Relaxed structures: P-4m2 AlInP2(112) [zincblende (110)] on Imma NiFe2O4(100) [spinel (110)]

1 cell of AlInP2(112) on 1 of NiFe2O4(100), with [1-10] along [010]; the film is strained by +3.7% and +2.7% in the plane and −2.0% along its normal. The learned potential PET-MAD placed the film on the substrate, for up to three pairs of terminations. DFT then relaxed up to 6 Å on each side of the interface, with the rest of the substrate held and the rest of the film rigid, and the same atoms of each slab alone.

The strained slab of P-4m2 AlInP2(112) [zincblende (110)] alone (9 Al, 9 In and 18 P atoms), relaxed in r2SCAN+rVV10:
36
Lattice="5.8651 0 0 0 8.24 0 0 0 30.24" pbc="T T F"
P 1.45 4.854 7.04
P 1.252 0.482 7.166
In 2.49 2.633 7.662
Al 2.507 6.824 7.755
In 5.817 4.724 9.116
P 4.408 6.888 9.14
Al 5.847 0.605 9.168
P 4.413 2.563 9.303
P 1.458 0.698 11.099
Al 2.911 2.663 11.206
P 1.436 4.61 11.243
In 2.863 6.763 11.21
P 4.405 2.752 13.075
In 5.815 0.589 13.155
Al 5.853 4.709 13.155
P 4.404 6.665 13.233
P 1.472 4.801 15.041
In 2.883 2.637 15.121
Al 2.92 6.757 15.121
P 1.471 0.473 15.199
P 4.405 6.849 17.007
Al 5.853 0.566 17.087
In 5.815 4.686 17.087
P 4.404 2.522 17.165
P 1.435 0.661 18.994
Al 2.909 2.61 19.028
In 2.86 6.744 19.022
P 1.452 4.573 19.145
P 4.414 2.708 20.931
In 5.809 0.539 21.108
Al 5.834 4.677 21.067
P 4.393 6.63 21.1
Al 2.502 6.691 22.503
In 2.492 2.638 22.559
P 1.254 4.785 23.062
P 1.441 0.429 23.191
